Relaxed point defects in ScInTe3 (Fddd)

Each is one defect in a periodic cell, named by the atoms that it adds and removes. Nearby atoms may have rearranged, and its site needn't be the most stable one. Unless it was free, the lattice is the bulk crystal's, which may come from another functional.

One Te vacancy (In12Sc12Te35, charge +2), relaxed in r2SCAN:
59
Lattice="12.1586 0 0 6.0793 0 -12.4745 6.0793 12.7025 0" pbc="T T T"
Te 10.592 1.067 -11.498
Te 10.889 5.15 -11.507
Te 10.534 9.499 -11.471
Te 16.797 9.504 -11.468
Te 16.849 0.979 -11.401
Te 16.622 5.251 -11.449
Sc 19.743 9.566 -11.379
Sc 7.628 1.088 -11.312
Sc 13.755 5.628 -11.166
In 10.644 3.13 -9.473
In 16.733 7.386 -9.495
In 10.672 11.577 -9.456
Te 13.742 3.305 -9.442
Te 19.749 7.466 -9.38
Te 13.727 11.661 -9.386
Te 19.729 11.713 -9.445
Te 7.614 3.173 -9.316
In 10.586 7.372 -9.276
Te 13.703 7.586 -9.175
In 16.712 11.596 -9.178
In 16.69 3.159 -9.143
Sc 7.665 1.043 -7.355
Sc 19.754 9.66 -7.441
Te 10.612 1.063 -7.261
Te 10.759 5.305 -7.279
Sc 13.727 5.32 -7.327
Te 10.54 9.493 -7.296
Te 4.699 1.037 -7.221
Te 16.67 5.295 -7.181
Te 16.83 9.484 -7.248
Te 13.73 11.481 -5.437
Te 7.666 7.548 -5.263
Te 19.641 11.735 -5.305
Te 13.587 7.389 -5.153
Sc 4.526 3.139 -5.113
Te 7.494 3.16 -5.071
Te 13.747 3.233 -5.13
Sc 10.626 7.36 -5.108
Sc 16.672 11.614 -5.142
In 7.434 0.763 -3.482
In 7.692 5.528 -3.264
In 7.768 9.691 -3.312
In 13.848 5.346 -3.181
Te 4.533 1.032 -3.073
Te 10.479 1.023 -3.115
In 13.462 1.062 -3.055
Te 10.589 5.259 -3.093
Te 10.692 9.473 -3.114
Te 16.773 9.53 -3.141
Te 4.688 5.167 -3.017
In 13.828 9.463 -2.973
Sc 4.196 3.081 -1.097
Sc 10.624 7.383 -1.093
Sc 16.709 11.612 -1.123
Te 7.492 11.66 -1.086
Te 13.743 11.668 -1.1
Te 13.531 3.151 -1.018
Te 7.644 7.336 -1.04
Te 13.579 7.379 -0.997

One Te vacancy (In12Sc12Te35, charge -2), relaxed in r2SCAN:
59
Lattice="12.1586 0 0 6.0793 0 -12.4745 6.0793 12.7025 0" pbc="T T T"
Te 10.608 1.064 -11.585
Te 10.944 5.188 -11.62
Te 16.644 5.226 -11.546
Te 10.622 9.456 -11.53
Te 16.908 9.549 -11.464
Sc 7.654 1.033 -11.361
Te 16.881 1.027 -11.427
Sc 19.852 9.526 -11.4
Sc 13.798 5.62 -11.204
In 10.732 3.139 -9.566
In 16.79 7.353 -9.551
In 10.739 11.552 -9.532
Te 13.762 3.316 -9.448
Te 19.8 7.44 -9.361
Te 13.745 11.648 -9.358
Te 19.763 11.67 -9.41
Te 7.618 3.148 -9.348
Te 13.693 7.549 -9.203
In 16.773 3.142 -9.112
In 10.657 7.363 -9.141
In 16.775 11.533 -9.133
Sc 19.701 9.604 -7.38
Sc 7.576 1.035 -7.323
Te 10.52 1.058 -7.272
Sc 13.67 5.295 -7.258
Te 4.638 0.984 -7.188
Te 10.71 5.217 -7.191
Te 16.618 5.31 -7.177
Te 10.475 9.548 -7.226
Te 16.796 9.437 -7.147
Te 13.788 11.456 -5.404
Te 19.683 11.76 -5.358
Te 13.814 3.12 -5.276
Te 7.776 7.479 -5.311
Te 13.646 7.478 -5.296
Sc 4.589 3.139 -5.17
Te 7.56 3.142 -5.222
Sc 10.718 7.392 -5.159
Sc 16.73 11.656 -5.174
In 7.471 0.818 -3.496
In 13.658 5.332 -3.353
In 7.612 9.665 -3.356
In 7.562 5.538 -3.168
Te 10.494 1.033 -3.106
Te 4.544 1.08 -3.068
Te 4.578 5.196 -3.063
Te 10.611 5.307 -3.093
Te 10.644 9.496 -3.128
Te 16.736 9.568 -3.126
In 13.513 1.063 -2.951
In 13.672 9.521 -2.861
Sc 4.11 3.131 -1.085
Sc 10.583 7.431 -1.073
Sc 16.648 11.633 -1.081
Te 7.419 11.612 -0.985
Te 13.476 3.175 -0.911
Te 13.515 7.375 -0.938
Te 7.65 7.473 -0.91
Te 13.699 11.72 -0.939

One Sc vacancy (In12Sc11Te36, charge -3), relaxed in r2SCAN:
59
Lattice="12.1586 0 0 6.0793 0 -12.4745 6.0793 12.7025 0" pbc="T T T"
Te 10.339 0.939 -11.788
Te 17.001 1.204 -11.789
Te 10.654 9.406 -11.694
Te 16.747 5.377 -11.417
Te 16.94 9.5 -11.409
Te 10.847 5.228 -11.274
Sc 13.822 5.309 -11.315
Sc 19.934 9.584 -11.343
In 10.69 11.726 -10.083
In 9.954 2.902 -9.868
In 16.066 11.623 -9.606
Te 13.802 3.153 -9.388
In 16.593 7.412 -9.384
Te 20.089 11.699 -9.383
In 16.67 3.059 -9.283
Te 13.645 7.36 -9.269
Te 19.773 7.516 -9.325
In 10.461 7.164 -8.95
Te 7.436 3.562 -8.895
Te 13.346 11.5 -8.932
Te 10.559 0.988 -7.657
Te 16.923 9.702 -7.461
Sc 7.578 1.155 -7.27
Sc 13.732 5.185 -7.327
Sc 19.9 9.642 -7.322
Te 4.689 1.07 -7.195
Te 16.674 5.316 -7.224
Te 10.643 9.409 -7.188
Te 10.789 5.112 -7.036
Te 19.703 11.803 -5.383
Te 13.831 3.086 -5.269
Sc 4.592 3.204 -5.204
Sc 16.786 11.635 -5.198
Te 13.859 11.788 -5.152
Te 7.569 3.151 -5.053
Te 13.595 7.311 -5.095
Sc 10.61 7.356 -5.15
Te 7.64 7.521 -5.149
In 7.66 9.764 -3.394
In 13.555 5.114 -3.257
Te 4.501 1.11 -3.185
Te 10.766 1.054 -3.241
Te 16.697 9.577 -3.228
In 7.623 1.065 -3.091
Te 4.621 5.284 -3.12
Te 10.552 5.296 -3.055
Te 10.713 9.499 -3.145
In 13.736 9.468 -2.97
In 7.516 5.298 -2.836
In 13.691 1.1 -2.654
Sc 4.558 3.167 -1.155
Sc 10.63 7.422 -1.133
Te 7.545 11.415 -1.082
Sc 16.759 11.679 -1.135
Te 13.778 3.435 -0.985
Te 13.778 11.635 -1.042
Te 7.489 3.152 -0.899
Te 7.695 7.4 -0.898
Te 13.562 7.461 -0.93

One interstitial Sc atom (In12Sc13Te36, charge +3), relaxed in r2SCAN:
61
Lattice="12.1586 0 0 6.0793 0 -12.4745 6.0793 12.7025 0" pbc="T T T"
Te 10.588 0.935 -11.545
Te 16.845 1.004 -11.457
Sc 13.615 9.469 -11.492
Sc 7.629 1.051 -11.395
Te 10.703 5.32 -11.393
Te 16.608 5.284 -11.386
Te 16.679 9.446 -11.416
Te 10.609 9.529 -11.44
Sc 19.722 9.513 -11.424
Sc 13.655 5.3 -11.323
In 10.842 3.058 -9.619
Te 19.71 11.625 -9.473
In 16.583 7.329 -9.365
Te 19.624 7.461 -9.412
Te 13.719 11.564 -9.388
In 10.536 11.682 -9.433
Te 7.751 3.089 -9.299
Te 13.709 3.219 -9.303
In 16.977 3.205 -9.282
Te 13.559 7.46 -9.341
In 16.762 11.705 -9.164
In 10.319 7.135 -9.039
Sc 19.719 9.595 -7.384
Sc 7.628 0.997 -7.334
Te 4.681 1.084 -7.333
Te 10.559 1.103 -7.255
Sc 13.632 5.318 -7.303
Te 10.503 9.463 -7.344
Te 16.76 9.517 -7.288
Te 16.59 5.228 -7.223
Te 10.688 5.169 -7.069
Te 19.658 11.829 -5.485
Te 13.536 7.582 -5.341
Te 7.365 3.083 -5.188
Te 13.63 3.272 -5.196
Te 7.62 7.456 -5.189
Sc 16.746 11.606 -5.16
Sc 4.418 3.141 -5.084
Sc 10.588 7.365 -5.109
Te 13.763 11.75 -5.115
In 8.005 9.833 -3.594
In 13.976 5.531 -3.44
In 7.856 5.233 -3.233
Te 4.291 1.02 -3.13
Te 10.722 0.994 -3.126
In 7.646 1.12 -3.104
Te 10.697 5.268 -3.07
Te 10.732 9.477 -3.073
In 14.059 9.54 -3.072
Te 16.903 9.505 -3.14
Te 4.587 5.239 -3.049
In 13.587 1.433 -2.858
Sc 4.398 3.116 -1.084
Te 7.365 3.298 -1.109
Sc 10.579 7.362 -1.102
Te 13.549 7.454 -1.126
Te 7.511 11.528 -1.052
Te 13.757 11.606 -1.058
Sc 16.708 11.592 -1.122
Te 7.637 7.368 -0.936
Te 13.65 3.311 -0.772

One interstitial In atom (In13Sc12Te36, charge +3), relaxed in r2SCAN:
61
Lattice="12.1586 0 0 6.0793 0 -12.4745 6.0793 12.7025 0" pbc="T T T"
Te 16.647 4.947 -11.63
Te 10.745 5.141 -11.49
Te 16.792 9.282 -11.46
Te 10.516 0.855 -11.396
Te 16.824 0.877 -11.384
Sc 13.712 5.183 -11.427
Te 10.604 9.455 -11.414
In 13.841 9.615 -11.394
Sc 19.794 9.625 -11.376
Sc 7.591 1.153 -11.33
In 16.793 7.011 -9.7
In 10.558 3.082 -9.51
Te 13.712 7.383 -9.479
Te 19.686 7.501 -9.374
In 10.706 11.585 -9.351
Te 19.768 11.685 -9.366
Te 7.554 3.191 -9.343
Te 13.603 3.249 -9.284
In 10.461 7.28 -9.335
Te 13.739 11.676 -9.302
In 16.574 3.064 -9.235
In 16.892 11.869 -8.95
Te 10.489 9.441 -7.356
Sc 19.695 9.597 -7.359
Te 10.686 5.32 -7.311
Te 16.582 5.316 -7.335
Sc 13.632 5.409 -7.299
Te 16.752 9.585 -7.292
Te 4.628 1.06 -7.216
Sc 7.597 1.185 -7.243
Te 10.536 1.259 -7.065
Te 7.442 3.41 -5.371
Te 13.498 7.649 -5.327
Te 19.568 11.849 -5.28
Sc 4.522 3.112 -5.11
Te 13.719 3.466 -5.139
Sc 10.577 7.33 -5.135
Te 7.602 7.598 -5.111
Sc 16.603 11.569 -5.146
Te 13.658 11.829 -5.098
In 8 1.397 -3.431
In 14.07 5.707 -3.363
In 7.944 9.831 -3.371
Te 4.533 0.973 -3.16
In 13.855 1.278 -3.193
Te 10.574 5.179 -3.205
Te 16.617 9.443 -3.162
Te 4.677 5.175 -3.052
In 7.725 5.359 -3.07
Te 10.731 9.389 -3.077
Te 10.782 0.92 -3.049
In 13.779 9.613 -2.828
Sc 4.449 3.006 -1.099
Te 7.395 3.118 -1.148
Sc 10.598 7.192 -1.134
Sc 16.53 11.501 -1.141
Te 13.7 3.094 -1.008
Te 13.536 7.322 -1.001
Te 7.354 11.512 -1.042
Te 7.646 7.368 -0.896
Te 13.651 11.699 -0.889

One interstitial In atom (In13Sc12Te36, charge +1), relaxed in r2SCAN:
61
Lattice="12.1586 0 0 6.0793 0 -12.4745 6.0793 12.7025 0" pbc="T T T"
Te 16.656 5.245 -11.48
Te 10.741 5.298 -11.453
In 13.671 9.524 -11.484
Te 16.791 9.51 -11.481
Te 10.573 1.056 -11.414
Te 16.829 1.063 -11.375
Sc 7.622 1.196 -11.378
Sc 13.703 5.148 -11.388
Sc 19.724 9.535 -11.413
Te 10.545 9.616 -11.418
In 10.664 3.201 -9.476
In 16.747 7.347 -9.518
Te 13.661 7.326 -9.412
Te 19.733 7.432 -9.38
Te 19.774 11.627 -9.386
In 10.705 11.699 -9.374
Te 13.757 11.704 -9.4
Te 7.619 3.188 -9.32
Te 13.67 3.17 -9.32
In 16.742 3.156 -9.214
In 10.553 7.318 -9.213
In 16.876 11.799 -9.091
Sc 19.746 9.542 -7.398
Sc 7.617 1.089 -7.271
Sc 13.655 5.283 -7.274
Te 16.605 5.292 -7.281
Te 10.545 9.501 -7.334
Te 16.784 9.53 -7.317
Te 4.661 1.055 -7.21
Te 10.699 5.26 -7.225
Te 10.551 1.142 -7.146
Te 7.514 3.202 -5.266
Te 13.779 3.17 -5.277
Te 13.646 7.511 -5.337
Te 13.71 11.583 -5.32
Te 7.751 7.456 -5.242
Te 19.607 11.601 -5.215
Sc 4.563 3.194 -5.107
Sc 10.709 7.418 -5.106
Sc 16.631 11.639 -5.135
In 7.542 0.99 -3.362
In 13.667 5.374 -3.395
In 13.649 1.041 -3.154
In 7.555 5.309 -3.153
In 7.465 9.492 -3.214
Te 4.562 1.08 -3.11
Te 10.579 1.053 -3.114
Te 4.514 5.293 -3.101
Te 10.71 5.311 -3.125
Te 10.685 9.516 -3.109
Te 16.605 9.559 -3.095
In 13.593 9.501 -2.818
Te 13.746 3.1 -1.124
Sc 4.543 3.169 -1.102
Te 7.495 3.218 -1.13
Sc 10.762 7.381 -1.113
Sc 16.635 11.683 -1.119
Te 7.763 7.346 -1.003
Te 7.46 11.685 -1.002
Te 13.672 7.342 -0.904
Te 13.707 11.699 -0.943

Te in place of one Sc atom (In12Sc11Te37, charge +1), relaxed in r2SCAN:
60
Lattice="12.1586 0 0 6.0793 0 -12.4745 6.0793 12.7025 0" pbc="T T T"
Te 10.543 9.331 -11.602
Te 16.681 0.978 -11.459
Te 16.646 5.188 -11.504
Te 16.83 9.463 -11.505
Te 10.564 1.087 -11.389
Te 10.777 5.118 -11.375
Sc 13.739 5.368 -11.368
Sc 19.766 9.559 -11.351
Te 7.47 1.158 -11.299
In 10.595 11.433 -9.667
In 16.871 7.307 -9.589
Te 13.781 3.266 -9.354
Te 13.741 7.447 -9.373
In 16.691 11.597 -9.365
In 10.88 3.09 -9.332
Te 7.448 3.222 -9.306
In 10.767 7.363 -9.291
Te 19.8 7.435 -9.328
Te 13.557 11.673 -9.271
Te 19.782 11.659 -9.337
In 16.697 3.12 -8.95
Te 10.404 0.998 -7.329
Te 10.723 5.308 -7.283
Sc 13.699 5.398 -7.293
Te 10.543 9.514 -7.349
Te 16.795 9.581 -7.348
Sc 19.751 9.555 -7.341
Sc 7.448 1.074 -7.195
Te 16.659 5.389 -7.2
Te 4.535 0.973 -7.103
Te 7.482 3.35 -5.341
Te 13.553 7.575 -5.303
Te 13.725 3.261 -5.202
Te 7.645 7.538 -5.165
Te 19.602 11.75 -5.234
Sc 4.509 3.142 -5.146
Sc 10.623 7.404 -5.149
Sc 16.675 11.591 -5.141
Te 13.71 11.72 -5.099
In 7.947 1.313 -3.373
In 13.865 5.497 -3.385
In 7.549 9.661 -3.253
Te 10.615 5.259 -3.208
Te 16.578 9.471 -3.203
Te 4.657 1.041 -3.12
Te 10.76 0.977 -3.105
Te 4.612 5.271 -3.106
Te 10.623 9.472 -3.122
In 7.691 5.345 -2.964
In 13.954 1.004 -2.933
In 13.562 9.662 -2.777
Sc 4.536 3.147 -1.179
Sc 16.649 11.517 -1.164
Te 7.476 3.128 -1.09
Te 13.744 3.214 -1.082
Sc 10.575 7.288 -1.146
Te 13.521 7.339 -1.051
Te 7.634 7.413 -0.995
Te 7.473 11.552 -1.02
Te 13.737 11.738 -0.833

Te in place of one Sc atom (In12Sc11Te37, charge -1), relaxed in r2SCAN:
60
Lattice="12.1586 0 0 6.0793 0 -12.4745 6.0793 12.7025 0" pbc="T T T"
Te 10.603 1.061 -11.524
Te 16.756 1.097 -11.524
Te 16.654 5.255 -11.504
Te 10.541 9.49 -11.496
Te 16.804 9.596 -11.507
Te 10.771 5.267 -11.437
Sc 13.726 5.327 -11.388
Sc 19.745 9.535 -11.385
Te 7.575 1.097 -11.338
In 16.832 7.417 -9.611
In 10.651 11.641 -9.551
In 10.801 3.116 -9.479
Te 13.741 3.216 -9.356
Te 19.774 11.631 -9.354
Te 7.573 3.178 -9.287
In 10.772 7.411 -9.253
Te 13.753 7.382 -9.329
Te 19.763 7.441 -9.333
Te 13.641 11.652 -9.263
In 16.79 11.654 -9.241
In 16.764 3.082 -9.127
Te 10.455 1.058 -7.265
Te 10.708 5.292 -7.272
Sc 13.668 5.297 -7.285
Te 16.63 5.304 -7.288
Te 10.506 9.521 -7.301
Te 16.771 9.525 -7.274
Sc 19.722 9.535 -7.316
Sc 7.507 1.05 -7.177
Te 4.569 0.972 -7.138
Te 7.55 3.314 -5.296
Te 13.621 7.495 -5.282
Te 19.65 11.723 -5.255
Sc 4.591 3.22 -5.176
Te 13.798 3.169 -5.236
Te 7.726 7.438 -5.235
Sc 10.676 7.428 -5.154
Sc 16.709 11.622 -5.166
Te 13.77 11.668 -5.18
In 7.714 1.181 -3.338
In 13.556 5.346 -3.339
In 7.487 9.551 -3.303
Te 10.564 5.32 -3.151
Te 16.629 9.5 -3.173
Te 10.673 0.997 -3.116
Te 4.625 1.123 -3.145
Te 4.527 5.321 -3.135
Te 10.63 9.499 -3.125
In 13.785 0.988 -2.941
In 7.467 5.367 -2.893
In 13.577 9.474 -2.818
Sc 4.566 3.228 -1.148
Te 13.777 3.221 -1.079
Sc 10.594 7.375 -1.099
Sc 16.695 11.556 -1.149
Te 7.493 3.118 -1.012
Te 7.502 11.509 -1.021
Te 13.533 7.298 -0.914
Te 7.648 7.47 -0.915
Te 13.769 11.673 -0.945

Te in place of one Sc atom (In12Sc11Te37, charge -3), relaxed in r2SCAN:
60
Lattice="12.1586 0 0 6.0793 0 -12.4745 6.0793 12.7025 0" pbc="T T T"
Te 10.613 1.051 -11.536
Te 16.794 1.092 -11.538
Te 16.677 5.276 -11.539
Te 10.795 5.362 -11.511
Te 10.574 9.492 -11.528
Te 16.85 9.599 -11.506
Te 7.594 1.067 -11.377
Sc 13.742 5.288 -11.393
Sc 19.782 9.495 -11.395
In 10.7 3.189 -9.572
In 16.799 7.42 -9.596
In 10.639 11.632 -9.551
Te 13.706 3.182 -9.36
Te 19.765 11.607 -9.377
Te 13.706 7.36 -9.35
Te 19.777 7.434 -9.333
In 16.759 3.137 -9.163
Te 7.615 3.208 -9.222
In 10.729 7.391 -9.2
Te 13.67 11.624 -9.23
In 16.744 11.643 -9.149
Sc 13.637 5.265 -7.301
Te 16.594 5.317 -7.254
Te 10.496 9.534 -7.261
Sc 19.699 9.526 -7.303
Te 4.597 1.003 -7.165
Sc 7.543 1.044 -7.175
Te 10.491 1.088 -7.21
Te 10.675 5.261 -7.22
Te 16.756 9.487 -7.193
Te 13.828 3.101 -5.304
Te 7.565 3.247 -5.277
Te 13.64 7.434 -5.303
Te 19.708 11.728 -5.333
Sc 4.61 3.203 -5.198
Te 7.748 7.424 -5.238
Sc 10.698 7.425 -5.174
Te 13.821 11.617 -5.216
Sc 16.773 11.667 -5.177
In 13.591 5.269 -3.379
In 7.55 1.097 -3.31
In 7.538 9.585 -3.342
Te 4.547 5.308 -3.156
Te 10.663 9.525 -3.154
Te 16.657 9.53 -3.152
Te 10.625 1.022 -3.112
Te 4.561 1.138 -3.122
Te 10.593 5.34 -3.12
In 13.661 1.048 -2.92
In 7.52 5.317 -2.87
In 13.626 9.51 -2.861
Sc 4.554 3.256 -1.114
Sc 10.597 7.44 -1.094
Sc 16.658 11.591 -1.138
Te 13.76 3.28 -0.994
Te 7.47 11.509 -1.03
Te 7.465 3.121 -0.944
Te 13.532 7.338 -0.948
Te 7.657 7.457 -0.921
Te 13.733 11.689 -0.932

Te in place of one In atom (In11Sc12Te37, charge +1), loosely relaxed in r2SCAN:
60
Lattice="12.1586 0 0 6.0793 0 -12.4745 6.0793 12.7025 0" pbc="T T T"
Te 10.552 1.066 -11.451
Te 16.641 5.266 -11.476
Te 10.597 9.521 -11.458
Te 16.849 9.551 -11.466
Te 16.825 1.055 -11.444
Te 10.738 5.298 -11.449
Sc 7.609 1.117 -11.349
Sc 13.697 5.349 -11.347
Sc 19.797 9.514 -11.342
In 16.708 7.399 -9.557
In 10.635 3.167 -9.491
In 10.618 11.631 -9.49
Te 7.575 3.203 -9.369
Te 13.678 11.654 -9.432
Te 13.675 3.23 -9.347
Te 13.7 7.45 -9.324
Te 19.745 7.393 -9.337
Te 19.756 11.604 -9.339
In 16.665 3.103 -9.207
In 10.599 7.333 -9.23
In 16.704 11.593 -9.209
Sc 7.607 1.05 -7.419
Sc 13.708 5.355 -7.368
Sc 19.759 9.49 -7.35
Te 10.569 1.026 -7.271
Te 10.751 5.25 -7.252
Te 16.663 5.246 -7.265
Te 10.551 9.462 -7.294
Te 16.795 9.461 -7.254
Te 4.637 0.994 -7.247
Te 7.558 3.185 -5.365
Te 13.758 11.618 -5.311
Te 19.659 11.628 -5.256
Te 13.745 3.246 -5.197
Te 13.573 7.404 -5.159
Sc 16.723 11.572 -5.18
Sc 4.542 3.135 -5.144
Te 7.659 7.423 -5.129
Sc 10.615 7.369 -5.127
Te 7.726 1.098 -3.442
In 13.854 1.123 -3.164
In 13.759 5.331 -3.175
In 7.606 9.585 -3.209
Te 4.639 1.044 -3.129
Te 10.593 0.991 -3.12
Te 4.62 5.236 -3.134
Te 10.562 5.282 -3.12
Te 10.651 9.477 -3.128
Te 16.651 9.519 -3.121
In 7.606 5.474 -2.755
In 13.65 9.502 -2.818
Te 7.381 11.789 -1.178
Sc 4.581 3.132 -1.117
Te 13.772 3.145 -1.088
Sc 10.622 7.376 -1.103
Sc 16.588 11.573 -1.077
Te 7.518 3.215 -0.989
Te 13.575 7.341 -0.933
Te 7.682 7.591 -0.856
Te 13.688 11.677 -0.943

Sc in place of one Te atom (In12Sc13Te35, charge +3), relaxed in r2SCAN:
60
Lattice="12.1586 0 0 6.0793 0 -12.4745 6.0793 12.7025 0" pbc="T T T"
Sc 13.722 0.865 -11.596
Te 10.714 0.989 -11.581
Te 16.711 0.951 -11.55
Te 10.908 5.092 -11.637
Te 16.67 5.235 -11.461
Te 16.766 9.448 -11.458
Sc 7.583 1.003 -11.393
Te 10.52 9.359 -11.422
Sc 13.758 5.489 -11.324
Sc 19.727 9.371 -11.337
Te 13.84 3.121 -9.595
In 10.81 3.19 -9.526
In 16.817 7.396 -9.466
In 10.669 11.537 -9.527
Te 19.684 11.674 -9.457
Te 7.741 3.083 -9.34
Te 13.713 7.446 -9.339
Te 19.758 7.374 -9.307
In 16.559 11.51 -9.255
Te 13.62 11.687 -9.294
In 17.055 3.434 -9.125
In 10.766 7.555 -9.142
Te 10.535 1.046 -7.428
Te 4.652 1.166 -7.41
Sc 13.72 5.245 -7.377
Sc 19.694 9.606 -7.366
Sc 7.598 1.076 -7.254
Te 10.742 5.343 -7.349
Te 16.64 5.418 -7.158
Te 16.731 9.538 -7.225
Te 10.478 9.662 -7.207
Te 13.556 7.547 -5.47
Te 19.64 11.881 -5.498
Te 13.616 3.264 -5.28
Te 7.656 7.606 -5.295
Sc 4.386 3.138 -5.163
Sc 10.622 7.416 -5.147
Sc 16.749 11.667 -5.123
Te 7.352 3.178 -5.039
Te 13.799 12.123 -4.773
In 13.764 5.482 -3.491
In 7.888 9.917 -3.531
In 7.653 5.504 -3.388
In 13.901 9.562 -3.38
Te 4.202 0.97 -3.228
Te 10.651 5.272 -3.176
Te 16.84 9.497 -3.184
Te 10.753 1.034 -3.113
Te 4.559 5.185 -3.093
Te 10.692 9.499 -3.091
In 13.527 1.102 -2.589
In 7.273 1.529 -2.513
Te 13.56 7.531 -1.287
Sc 4.213 3.048 -1.19
Sc 10.61 7.345 -1.156
Sc 16.818 11.544 -1.172
Te 7.66 7.218 -1.129
Te 7.564 11.431 -0.876
Te 13.854 11.399 -0.905
Te 13.595 3.273 -0.744

Sc in place of one Te atom (In12Sc13Te35, charge -1), loosely relaxed in r2SCAN:
60
Lattice="12.1586 0 0 6.0793 0 -12.4745 6.0793 12.7025 0" pbc="T T T"
Sc 7.67 0.843 -11.53
Sc 19.903 5.392 -11.465
Te 16.922 1.083 -11.386
Te 10.632 5.228 -11.363
Te 10.613 9.453 -11.365
Te 16.88 9.504 -11.437
Sc 19.804 9.484 -11.398
Te 10.508 1.155 -11.255
Sc 13.675 5.174 -11.34
Te 16.849 5.251 -11.344
In 10.888 11.64 -9.463
Te 13.481 3.065 -9.375
Te 13.771 7.305 -9.38
In 16.804 7.493 -9.413
In 9.182 3.253 -9.283
Te 19.821 7.29 -9.313
Te 19.914 11.483 -9.311
Te 13.793 11.782 -9.269
In 16.235 3.078 -9.188
In 10.889 7.531 -9.058
In 17.053 11.861 -9.107
Te 4.78 1.105 -7.262
Sc 13.66 5.187 -7.339
Te 16.636 5.243 -7.326
Te 10.702 5.27 -7.312
Te 16.814 9.59 -7.275
Sc 19.769 9.444 -7.212
Sc 7.717 1.031 -7.128
Te 10.606 1.175 -7.119
Te 10.549 9.595 -7.14
Te 13.591 7.464 -5.454
Te 19.66 11.644 -5.356
Te 13.84 3.083 -5.308
Te 7.554 3.286 -5.337
Te 7.701 7.238 -5.335
Te 13.77 11.601 -5.31
Sc 4.621 3.191 -5.086
Sc 10.644 7.334 -5.138
Sc 16.719 11.672 -5.091
In 13.703 5.349 -3.561
In 7.548 9.429 -3.396
In 7.611 1.086 -3.337
Te 4.59 1.067 -3.062
Te 4.537 5.248 -3.051
Te 10.727 5.28 -3.071
Te 10.584 9.456 -3.08
Te 16.699 9.505 -3.096
In 13.707 0.862 -3.025
Te 10.633 1.029 -3.029
In 13.627 9.648 -3.017
In 7.606 5.251 -2.859
Sc 4.552 3.131 -1.001
Te 13.585 7.324 -0.986
Sc 10.599 7.393 -1.047
Sc 16.652 11.599 -1.047
Te 7.483 3.115 -0.877
Te 7.422 11.476 -0.892
Te 13.748 3.184 -0.775
Te 7.675 7.326 -0.83
Te 13.745 11.639 -0.817

In in place of one Te atom (In13Sc12Te35, charge +1), relaxed in r2SCAN:
60
Lattice="12.1586 0 0 6.0793 0 -12.4745 6.0793 12.7025 0" pbc="T T T"
Te 10.652 1.028 -11.599
Te 16.59 5.149 -11.604
Te 10.89 5.201 -11.607
Te 16.916 0.998 -11.498
Te 10.526 9.536 -11.496
Te 16.835 9.535 -11.474
Sc 7.716 1.144 -11.359
Sc 19.763 9.61 -11.384
Sc 13.742 5.613 -11.182
In 10.822 3.096 -9.587
In 16.766 7.288 -9.566
Te 7.69 3.216 -9.358
Te 13.779 3.274 -9.416
Te 19.739 7.484 -9.388
In 10.578 11.551 -9.431
Te 13.646 11.716 -9.449
Te 19.689 11.731 -9.434
In 10.593 7.223 -9.222
Te 13.678 7.549 -9.157
In 16.9 3.17 -9.135
In 16.607 11.472 -9.12
Sc 19.683 9.664 -7.421
Te 4.647 0.965 -7.259
Te 10.552 1.017 -7.295
Sc 7.61 1.087 -7.338
Sc 13.666 5.296 -7.29
Te 10.45 9.4 -7.28
Te 10.722 5.152 -7.197
Te 16.609 5.273 -7.179
Te 16.789 9.391 -7.181
Te 13.728 11.423 -5.493
Te 19.631 11.909 -5.443
Sc 4.631 3.059 -5.202
Te 7.538 3.098 -5.184
Sc 10.631 7.275 -5.153
Te 13.567 7.426 -5.21
Te 7.702 7.673 -5.169
Sc 16.665 11.593 -5.207
Te 13.83 3.334 -5.029
In 7.194 0.729 -3.619
In 8.094 10.007 -3.466
In 14.014 5.515 -3.153
Te 16.793 9.489 -3.191
Te 4.409 0.993 -3.114
Te 10.386 1 -3.131
Te 4.802 5.088 -3.075
Te 10.349 5.218 -3.07
Te 10.831 9.417 -3.125
In 13.251 1.166 -3.022
In 13.932 9.556 -2.98
In 7.579 5.889 -2.949
Sc 16.66 11.533 -1.171
Sc 4.233 3.05 -1.091
Sc 10.523 7.374 -1.071
Te 7.437 11.674 -1.132
Te 13.564 3.218 -0.987
Te 13.485 7.424 -0.991
Te 13.712 11.813 -1.044
Te 7.613 7.638 -0.75
In 8.538 2.46 -0.325

In in place of one Te atom (In13Sc12Te35, charge +3), loosely relaxed in r2SCAN:
60
Lattice="12.1586 0 0 6.0793 0 -12.4745 6.0793 12.7025 0" pbc="T T T"
Te 16.596 5.143 -11.556
Te 10.637 1.009 -11.513
Te 10.917 5.124 -11.537
Te 16.874 0.893 -11.424
Sc 7.7 1.082 -11.415
Te 10.578 9.486 -11.356
Te 16.847 9.473 -11.374
Sc 19.789 9.582 -11.343
Sc 13.759 5.615 -11.15
In 16.845 7.236 -9.552
In 10.732 3.072 -9.493
Te 7.604 3.213 -9.517
Te 13.594 11.659 -9.532
Te 13.79 3.257 -9.387
Te 19.627 11.734 -9.415
Te 19.787 7.449 -9.349
In 10.359 11.558 -9.346
In 10.665 7.346 -9.238
In 16.796 3.126 -9.119
Te 13.734 7.574 -9.139
In 16.421 11.434 -9.077
Sc 7.613 1.101 -7.495
Sc 19.711 9.651 -7.432
Te 10.551 1.013 -7.306
Te 10.759 5.228 -7.309
Sc 13.711 5.338 -7.325
Te 4.658 0.957 -7.249
Te 16.654 5.297 -7.231
Te 10.498 9.434 -7.214
Te 16.803 9.384 -7.165
Te 7.584 3.323 -5.591
Te 13.705 11.455 -5.511
Te 19.574 11.961 -5.473
Sc 4.735 3.041 -5.189
Te 7.632 7.693 -5.16
Sc 16.626 11.517 -5.177
Sc 10.558 7.246 -5.083
Te 13.51 7.342 -5.121
Te 13.916 3.383 -5.027
In 7.483 1.09 -3.966
In 8.187 10.078 -3.572
In 13.152 1.283 -3.196
Te 16.788 9.426 -3.162
Te 4.821 0.984 -3.066
Te 4.873 5.065 -3.066
Te 10.208 5.162 -3.05
Te 10.822 9.398 -3.076
In 13.953 9.637 -3.052
Te 10.255 0.939 -3.038
In 14.118 5.503 -3.039
In 7.546 6.063 -2.846
Te 7.408 11.817 -1.321
Sc 4.333 3.02 -1.078
Te 13.633 3.204 -1.078
Te 13.469 7.507 -1.061
Sc 16.614 11.424 -1.114
Sc 10.495 7.334 -1.036
Te 13.707 11.652 -0.934
Te 7.606 7.731 -0.637
In 8.248 2.125 -0.178
